Relaxed structures from a DFT study of the reaction O-WF5* + H2O2 → O-WF4(OOH)* + HF (co-reactant's ligand exchange; following O-H* + WF6 → O-WF5* + HF; the grafted W is bonded to one O of the surface) on α-cristobalite SiO2(101) with 4.9 single silanols per nm²

They can include metastable forms and reference structures, such as a clean host or a free molecule. Learned potentials proposed many of the starting structures, and made any amorphous part.

A slab (F4H16O66Si32W), relaxed in r2SCAN+rVV10 with the first 40 atoms held:
119
Lattice="12.8567 0 0 -2.0524 12.6918 0 0 0 25" pbc="T T F"
H 7.08 2.814 6
H 3.353 5.987 6
H -0.375 9.16 6
H 8.755 12.333 6
H 1.73 0.184 6.474
H 10.859 3.357 6.474
H 7.132 6.53 6.474
H 3.405 9.703 6.474
O 5.86 1.102 7.332
O 2.133 4.275 7.332
O 11.262 7.448 7.332
O 7.535 10.621 7.332
Si 6.589 2.542 7.355
Si 2.862 5.715 7.355
Si -0.866 8.888 7.355
Si 8.264 12.061 7.355
Si 2.254 0.294 7.843
O 9.266 0.518 7.774
Si 11.383 3.467 7.843
O 5.539 3.691 7.774
Si 7.656 6.64 7.843
O 1.812 6.864 7.774
Si 3.929 9.813 7.843
O 10.942 10.037 7.774
O 0 2.816 7.898
O 9.129 5.989 7.898
O 5.402 9.162 7.898
O 1.675 12.335 7.898
Si 5.232 0.017 8.345
O 2.383 1.84 8.29
Si 1.505 3.19 8.345
O 11.512 5.013 8.29
Si 10.634 6.363 8.345
O 7.785 8.186 8.29
Si 6.907 9.536 8.345
O 4.058 11.358 8.29
O 7.806 2.577 8.414
O 4.078 5.75 8.414
O 0.351 8.923 8.414
O 9.48 12.096 8.414
Si 9.11 1.724 8.847
Si 1.646 8.064 8.85
O 10.41 2.678 8.863
Si 5.377 4.89 8.852
O 6.678 5.848 8.863
O 2.953 9.017 8.866
Si 10.779 11.236 8.851
O -0.774 12.191 8.865
O 5.247 0.639 9.833
O 1.544 3.839 9.82
O 10.681 7.026 9.812
O 6.894 10.143 9.85
O 5.197 4.285 10.339
O 1.411 7.489 10.338
O 10.574 10.655 10.344
O 8.951 1.162 10.353
O 0.197 2.109 11.238
O 9.241 5.328 11.176
Si 4.624 0.388 11.297
Si 0.918 3.557 11.275
Si 10.028 6.74 11.251
Si 6.309 9.905 11.338
O 1.833 11.643 11.318
O 5.489 8.517 11.371
O -0.142 4.719 11.637
O 8.998 7.924 11.621
O 3.593 1.572 11.662
O 5.323 11.129 11.743
Si 9.499 1.395 11.86
Si 5.717 4.487 11.861
Si 1.954 7.625 11.855
Si -1.729 10.821 11.857
O 3.421 6.972 11.966
O -0.258 10.177 11.996
O 10.955 0.749 12.081
O 7.199 3.875 12.061
O 9.619 2.957 12.246
O 5.836 6.051 12.222
Si 8.729 4.302 12.326
O 2.106 9.175 12.302
O -1.592 12.377 12.264
O 5.831 0.463 12.378
Si 12.508 1.078 12.369
O 2.092 3.61 12.385
O 11.191 6.74 12.371
Si 4.931 7.377 12.391
O 7.517 9.925 12.414
Si 1.266 10.555 12.383
O 8.447 0.646 12.832
Si 3.395 2.736 12.776
O 4.697 3.691 12.832
Si -0.362 5.868 12.76
O 0.929 6.839 12.83
Si 8.83 9.054 12.765
O 10.106 10.038 12.838
Si 5.124 12.364 12.755
O -0.151 1.747 13.837
O 8.902 5.037 13.774
O 5.078 7.834 13.925
O 1.415 11.229 13.851
H 0.737 1.69 14.213
O 3.019 2.088 14.219
H 9.777 4.967 14.179
O -0.74 5.2 14.192
H 8.611 7.34 14.173
O 8.624 8.308 14.21
H 4.442 8.429 14.343
O 4.904 11.816 14.284
H -0.288 4.392 14.453
H 3.554 1.37 14.567
H 1.783 10.698 14.564
F 3.608 9.728 15.237
H 7.599 8.757 15.542
O 6.317 10.066 15.544
W 4.796 11.059 15.957
O 6.978 9.072 16.249
F 3.197 11.882 16.467
F 5.683 12.461 16.767
F 4.779 10.103 17.539

A slab (F4H16O66Si32W), relaxed in r2SCAN+rVV10 with the first 40 atoms held:
119
Lattice="12.8567 0 0 -2.0524 12.6918 0 0 0 25" pbc="T T F"
H 7.08 2.814 6
H 3.353 5.987 6
H -0.375 9.16 6
H 8.755 12.333 6
H 1.73 0.184 6.474
H 10.859 3.357 6.474
H 7.132 6.53 6.474
H 3.405 9.703 6.474
O 5.86 1.102 7.332
O 2.133 4.275 7.332
O 11.262 7.448 7.332
O 7.535 10.621 7.332
Si 6.589 2.542 7.355
Si 2.862 5.715 7.355
Si -0.866 8.888 7.355
Si 8.264 12.061 7.355
Si 2.254 0.294 7.843
O 9.266 0.518 7.774
Si 11.383 3.467 7.843
O 5.539 3.691 7.774
Si 7.656 6.64 7.843
O 1.812 6.864 7.774
Si 3.929 9.813 7.843
O 10.942 10.037 7.774
O 0 2.816 7.898
O 9.129 5.989 7.898
O 5.402 9.162 7.898
O 1.675 12.335 7.898
Si 5.232 0.017 8.345
O 2.383 1.84 8.29
Si 1.505 3.19 8.345
O 11.512 5.013 8.29
Si 10.634 6.363 8.345
O 7.785 8.186 8.29
Si 6.907 9.536 8.345
O 4.058 11.358 8.29
O 7.806 2.577 8.414
O 4.078 5.75 8.414
O 0.351 8.923 8.414
O 9.48 12.096 8.414
Si 9.109 1.721 8.847
Si 10.777 11.238 8.847
O 10.409 2.677 8.863
Si 5.377 4.891 8.854
O 6.679 5.847 8.864
Si 1.647 8.065 8.85
O 2.953 9.018 8.867
O -0.772 12.189 8.865
O 5.259 0.634 9.837
O 1.559 3.842 9.817
O 10.654 7.006 9.824
O 6.914 10.155 9.84
O 8.95 1.135 10.344
O 5.184 4.307 10.348
O 1.425 7.492 10.344
O 10.55 10.662 10.334
O 0.188 2.107 11.204
Si 4.641 0.372 11.301
Si 0.921 3.549 11.264
O 9.238 5.338 11.258
Si 10.025 6.752 11.287
O 5.547 8.47 11.315
Si 6.331 9.883 11.319
O 1.85 11.627 11.306
O -0.135 4.713 11.623
O 3.611 1.553 11.673
O 9.019 7.953 11.664
O 5.306 11.083 11.709
Si -1.731 10.831 11.835
Si 9.5 1.365 11.85
Si 5.709 4.483 11.872
Si 1.948 7.625 11.867
O -0.267 10.16 11.926
O 7.183 3.855 12.048
O 3.425 6.992 12.002
O 10.964 0.732 12.071
O 9.6 2.925 12.224
O -1.563 12.388 12.236
Si 12.516 1.076 12.342
O 5.816 6.041 12.28
O 2.083 9.172 12.331
O 5.844 0.421 12.392
O 2.086 3.577 12.385
Si 8.711 4.27 12.361
O 11.215 6.741 12.38
Si 4.945 7.397 12.372
O 7.515 9.925 12.41
Si 1.239 10.552 12.352
Si 5.139 12.306 12.735
O 8.461 0.586 12.82
Si 3.394 2.716 12.784
O 4.686 3.684 12.839
Si -0.354 5.847 12.761
O 0.94 6.819 12.839
Si 8.846 9.09 12.813
O 10.121 10.081 12.844
O -0.137 1.765 13.804
O 1.335 11.258 13.811
O 8.812 4.893 13.852
O 5.095 8.042 13.852
H 0.754 1.707 14.177
O 3.028 2.069 14.228
O -0.697 5.145 14.185
H 9.691 5.065 14.21
H -0.402 4.237 14.315
O 8.726 8.465 14.295
O 4.928 11.702 14.256
H 4.331 8.113 14.437
H 7.985 7.882 14.479
H 3.588 1.369 14.581
H 1.423 10.696 14.585
F 5.087 0.115 15.624
O 3.248 10.157 15.803
W 4.424 11.637 16.022
O 3.484 8.808 16.119
F 7.883 0.066 16.427
H 4.362 8.861 16.554
F 5.565 10.24 16.552
F 3.899 11.905 17.788
